Relaxed crystal structures

YMg5Si (P4/nmm), relaxed in r2SCAN:
{"group": "P4/nmm", "origin": 2, "cell": {"a": 4.266, "c": 16.981}, "sites": [["Mg", "2a", 0.75, 0.25, 0], ["Mg", "2c", 0.25, 0.25, 0.1436], ["Mg", "2c", 0.25, 0.25, 0.8621], ["Mg", "4f", 0.75, 0.25, 0.2821], ["Y", "2c", 0.25, 0.25, 0.4321], ["Si", "2c", 0.25, 0.25, 0.605]]}

YMg5SiH (P4/nmm), relaxed in r2SCAN:
{"group": "P4/nmm", "origin": 2, "cell": {"a": 4.229, "c": 17.289}, "sites": [["Mg", "2a", 0.75, 0.25, 0], ["Mg", "2c", 0.25, 0.25, 0.1395], ["Mg", "2c", 0.25, 0.25, 0.863], ["Mg", "4f", 0.75, 0.25, 0.2783], ["Y", "2c", 0.25, 0.25, 0.4415], ["Si", "2c", 0.25, 0.25, 0.6216], ["H", "2b", 0.75, 0.25, 0.5]]}

Y2Mg11Si (P4/nmm), relaxed in r2SCAN:
{"group": "P4/nmm", "origin": 2, "cell": {"a": 4.328, "c": 34.656}, "sites": [["Y", "2c", 0.25, 0.25, 0.034], ["Mg", "2c", 0.25, 0.25, 0.9385], ["Mg", "4f", 0.75, 0.25, 0.1219], ["Mg", "2c", 0.25, 0.25, 0.1901], ["Mg", "2c", 0.25, 0.25, 0.8106], ["Mg", "4f", 0.75, 0.25, 0.2574], ["Mg", "2c", 0.25, 0.25, 0.3264], ["Mg", "2c", 0.25, 0.25, 0.6759], ["Mg", "4f", 0.75, 0.25, 0.3938], ["Y", "2c", 0.25, 0.25, 0.467], ["Si", "2c", 0.25, 0.25, 0.5514]]}

Y2Mg11Si (P4/nmm), relaxed in PBEsol:
{"group": "P4/nmm", "origin": 2, "cell": {"a": 4.304, "c": 34.542}, "sites": [["Y", "2c", 0.25, 0.25, 0.0336], ["Mg", "2c", 0.25, 0.25, 0.9404], ["Mg", "4f", 0.75, 0.25, 0.1206], ["Mg", "2c", 0.25, 0.25, 0.1894], ["Mg", "2c", 0.25, 0.25, 0.8113], ["Mg", "4f", 0.75, 0.25, 0.2574], ["Mg", "2c", 0.25, 0.25, 0.3267], ["Mg", "2c", 0.25, 0.25, 0.6753], ["Mg", "4f", 0.75, 0.25, 0.3946], ["Y", "2c", 0.25, 0.25, 0.4673], ["Si", "2c", 0.25, 0.25, 0.5509]]}

Ca6Mg21Si2 (R3m), relaxed in r2SCAN:
{"group": "R3m", "cell": {"a": 10.127, "c": 24.83}, "sites": [["Ca", "9b", 0.1288, 0.8712, 0.0683], ["Ca", "9b", 0.8677, 0.1323, 0.9326], ["Si", "3a", 0, 0, 0.5028], ["Si", "3a", 0, 0, 0.1726], ["Mg", "3a", 0, 0, 0.8272], ["Mg", "9b", 0.8392, 0.1608, 0.1645], ["Mg", "9b", 0.1653, 0.8347, 0.3328], ["Mg", "9b", 0.7697, 0.2303, 0.0571], ["Mg", "9b", 0.2324, 0.7676, 0.9389], ["Mg", "3a", 0, 0, 0.3835], ["Mg", "3a", 0, 0, 0.618], ["Mg", "9b", 0.4877, 0.5123, 0.1275], ["Mg", "9b", 0.5105, 0.4895, 0.8721]]}

Er2Mg11Si (P4/nmm), relaxed in r2SCAN:
{"group": "P4/nmm", "origin": 2, "cell": {"a": 4.3, "c": 34.642}, "sites": [["Er", "2c", 0.25, 0.25, 0.0328], ["Mg", "2c", 0.25, 0.25, 0.9398], ["Mg", "4f", 0.75, 0.25, 0.1211], ["Mg", "2c", 0.25, 0.25, 0.1898], ["Mg", "2c", 0.25, 0.25, 0.811], ["Mg", "4f", 0.75, 0.25, 0.2576], ["Mg", "2c", 0.25, 0.25, 0.327], ["Mg", "2c", 0.25, 0.25, 0.6752], ["Mg", "4f", 0.75, 0.25, 0.3948], ["Er", "2c", 0.25, 0.25, 0.4675], ["Si", "2c", 0.25, 0.25, 0.5504]]}

Y2Mg10CuSi (P4/nmm), relaxed in r2SCAN:
{"group": "P4/nmm", "origin": 2, "cell": {"a": 4.29, "c": 33.581}, "sites": [["Y", "2c", 0.25, 0.25, 0.0315], ["Cu", "2c", 0.25, 0.25, 0.9449], ["Mg", "4f", 0.75, 0.25, 0.1083], ["Mg", "2c", 0.25, 0.25, 0.1788], ["Mg", "2c", 0.25, 0.25, 0.8211], ["Mg", "4f", 0.75, 0.25, 0.249], ["Mg", "2c", 0.25, 0.25, 0.3206], ["Mg", "2c", 0.25, 0.25, 0.6821], ["Mg", "4f", 0.75, 0.25, 0.3902], ["Y", "2c", 0.25, 0.25, 0.4658], ["Si", "2c", 0.25, 0.25, 0.553]]}

LiY2Mg10Si (P4/nmm), relaxed in r2SCAN:
{"group": "P4/nmm", "origin": 2, "cell": {"a": 4.294, "c": 34.722}, "sites": [["Y", "2c", 0.25, 0.25, 0.0335], ["Li", "2c", 0.25, 0.25, 0.9373], ["Mg", "4f", 0.75, 0.25, 0.1184], ["Mg", "2c", 0.25, 0.25, 0.1877], ["Mg", "2c", 0.25, 0.25, 0.813], ["Mg", "4f", 0.75, 0.25, 0.2561], ["Mg", "2c", 0.25, 0.25, 0.3256], ["Mg", "2c", 0.25, 0.25, 0.6765], ["Mg", "4f", 0.75, 0.25, 0.3936], ["Y", "2c", 0.25, 0.25, 0.467], ["Si", "2c", 0.25, 0.25, 0.5516]]}

Sc4Mg11Si (P-6m2), relaxed in r2SCAN:
{"group": "P-6m2", "cell": {"a": 3.226, "c": 40.238}, "sites": [["Si", "1c", "1/3", "2/3", 0], ["Sc", "2g", 0, 0, 0.0527], ["Sc", "2h", "1/3", "2/3", 0.1183], ["Mg", "2g", 0, 0, 0.1841], ["Mg", "2h", "1/3", "2/3", 0.2479], ["Mg", "2g", 0, 0, 0.3111], ["Mg", "2h", "1/3", "2/3", 0.3741], ["Mg", "2g", 0, 0, 0.4371], ["Mg", "1d", "1/3", "2/3", 0.5]]}

Sc4Mg11Si (P21/m), relaxed in r2SCAN:
{"group": "P2_1/m", "cell": {"a": 5.191, "b": 3.345, "c": 42.259, "beta": 88.01}, "sites": [["Si", "2e", 0.3521, 0.25, 0.0067], ["Sc", "2e", 0.8715, 0.25, 0.0348], ["Sc", "2e", 0.6274, 0.25, 0.9422], ["Sc", "2e", 0.1401, 0.25, 0.8975], ["Sc", "2e", 0.3547, 0.25, 0.1231], ["Mg", "2e", 0.8418, 0.25, 0.169], ["Mg", "2e", 0.6641, 0.25, 0.8103], ["Mg", "2e", 0.1767, 0.25, 0.7649], ["Mg", "2e", 0.3182, 0.25, 0.2536], ["Mg", "2e", 0.8055, 0.25, 0.2993], ["Mg", "2e", 0.6997, 0.25, 0.6824], ["Mg", "2e", 0.2122, 0.25, 0.637], ["Mg", "2e", 0.2827, 0.25, 0.3815], ["Mg", "2e", 0.7701, 0.25, 0.4268], ["Mg", "2e", 0.7349, 0.25, 0.5546], ["Mg", "2e", 0.2476, 0.25, 0.5093]]}

Sc3Mg12Si (P21/m), relaxed in r2SCAN:
{"group": "P2_1/m", "cell": {"a": 5.19, "b": 3.34, "c": 41.899, "beta": 87.97}, "sites": [["Si", "2e", 0.3531, 0.25, 0.0073], ["Sc", "2e", 0.8715, 0.25, 0.0347], ["Sc", "2e", 0.626, 0.25, 0.9414], ["Sc", "2e", 0.1413, 0.25, 0.8959], ["Mg", "2e", 0.3534, 0.25, 0.1241], ["Mg", "2e", 0.8411, 0.25, 0.17], ["Mg", "2e", 0.6635, 0.25, 0.8126], ["Mg", "2e", 0.176, 0.25, 0.7659], ["Mg", "2e", 0.3195, 0.25, 0.2515], ["Mg", "2e", 0.8066, 0.25, 0.298], ["Mg", "2e", 0.6982, 0.25, 0.6842], ["Mg", "2e", 0.2111, 0.25, 0.638], ["Mg", "2e", 0.2837, 0.25, 0.3804], ["Mg", "2e", 0.7709, 0.25, 0.4262], ["Mg", "2e", 0.7344, 0.25, 0.555], ["Mg", "2e", 0.2473, 0.25, 0.5094]]}

YSc2Mg12Si (P21/m), relaxed in r2SCAN:
{"group": "P2_1/m", "cell": {"a": 5.232, "b": 3.384, "c": 42.018, "beta": 87.92}, "sites": [["Si", "2e", 0.3561, 0.25, 0.0075], ["Sc", "2e", 0.8724, 0.25, 0.0335], ["Sc", "2e", 0.6249, 0.25, 0.9413], ["Y", "2e", 0.1415, 0.25, 0.8934], ["Mg", "2e", 0.3526, 0.25, 0.1281], ["Mg", "2e", 0.84, 0.25, 0.1751], ["Mg", "2e", 0.6639, 0.25, 0.8097], ["Mg", "2e", 0.1765, 0.25, 0.7619], ["Mg", "2e", 0.3194, 0.25, 0.2536], ["Mg", "2e", 0.806, 0.25, 0.3011], ["Mg", "2e", 0.6984, 0.25, 0.6829], ["Mg", "2e", 0.2116, 0.25, 0.6358], ["Mg", "2e", 0.2837, 0.25, 0.3811], ["Mg", "2e", 0.7706, 0.25, 0.4275], ["Mg", "2e", 0.7344, 0.25, 0.555], ["Mg", "2e", 0.2475, 0.25, 0.5088]]}

Sc3Mg12Si (P21/m), relaxed in r2SCAN:
{"group": "P2_1/m", "cell": {"a": 5.282, "b": 3.413, "c": 39.971, "beta": 89.61}, "sites": [["Si", "2e", 0.3552, 0.25, 0.0068], ["Sc", "2e", 0.88, 0.25, 0.0367], ["Sc", "2e", 0.6128, 0.25, 0.9406], ["Sc", "2e", 0.1186, 0.25, 0.8906], ["Mg", "2e", 0.3803, 0.25, 0.1236], ["Mg", "2e", 0.8966, 0.25, 0.1788], ["Mg", "2e", 0.6025, 0.25, 0.8152], ["Mg", "2e", 0.2205, 0.25, 0.755], ["Mg", "2e", 0.2751, 0.25, 0.2468], ["Mg", "2e", 0.8963, 0.25, 0.3093], ["Mg", "2e", 0.6019, 0.25, 0.6905], ["Mg", "2e", 0.2336, 0.25, 0.6271], ["Mg", "2e", 0.2659, 0.25, 0.3729], ["Mg", "2e", 0.8851, 0.25, 0.4363], ["Mg", "2e", 0.6149, 0.25, 0.5637], ["Mg", "2e", 0.2498, 0.25, 0.4999]]}

Sc3Mg12Si (P21/m), relaxed in r2SCAN:
{"group": "P2_1/m", "cell": {"a": 5.002, "b": 3.696, "c": 38.814, "beta": 87.88}, "sites": [["Si", "2e", 0.3478, 0.25, 0.0059], ["Sc", "2e", 0.8569, 0.25, 0.0384], ["Sc", "2e", 0.6415, 0.25, 0.9429], ["Mg", "2e", 0.1554, 0.25, 0.89], ["Mg", "2e", 0.3434, 0.25, 0.1204], ["Mg", "2e", 0.8312, 0.25, 0.1786], ["Mg", "2e", 0.6688, 0.25, 0.8179], ["Mg", "2e", 0.1821, 0.25, 0.7566], ["Mg", "2e", 0.3174, 0.25, 0.2464], ["Sc", "2e", 0.802, 0.25, 0.3083], ["Mg", "2e", 0.6979, 0.25, 0.6912], ["Mg", "2e", 0.2156, 0.25, 0.6272], ["Mg", "2e", 0.2849, 0.25, 0.3714], ["Mg", "2e", 0.7674, 0.25, 0.4363], ["Mg", "2e", 0.7324, 0.25, 0.5635], ["Mg", "2e", 0.2502, 0.25, 0.5]]}

Sc2Mg13Si (P21/m), relaxed in r2SCAN:
{"group": "P2_1/m", "cell": {"a": 5.171, "b": 3.342, "c": 41.928, "beta": 88.02}, "sites": [["Si", "2e", 0.3508, 0.25, 0.007], ["Sc", "2e", 0.8716, 0.25, 0.0345], ["Sc", "2e", 0.6245, 0.25, 0.9427], ["Mg", "2e", 0.1371, 0.25, 0.8986], ["Mg", "2e", 0.3577, 0.25, 0.1231], ["Mg", "2e", 0.846, 0.25, 0.1686], ["Mg", "2e", 0.6591, 0.25, 0.8124], ["Mg", "2e", 0.1722, 0.25, 0.7668], ["Mg", "2e", 0.3226, 0.25, 0.2519], ["Mg", "2e", 0.8094, 0.25, 0.2976], ["Mg", "2e", 0.6961, 0.25, 0.6836], ["Mg", "2e", 0.2094, 0.25, 0.638], ["Mg", "2e", 0.285, 0.25, 0.3807], ["Mg", "2e", 0.7717, 0.25, 0.4263], ["Mg", "2e", 0.7339, 0.25, 0.555], ["Mg", "2e", 0.2472, 0.25, 0.5095]]}
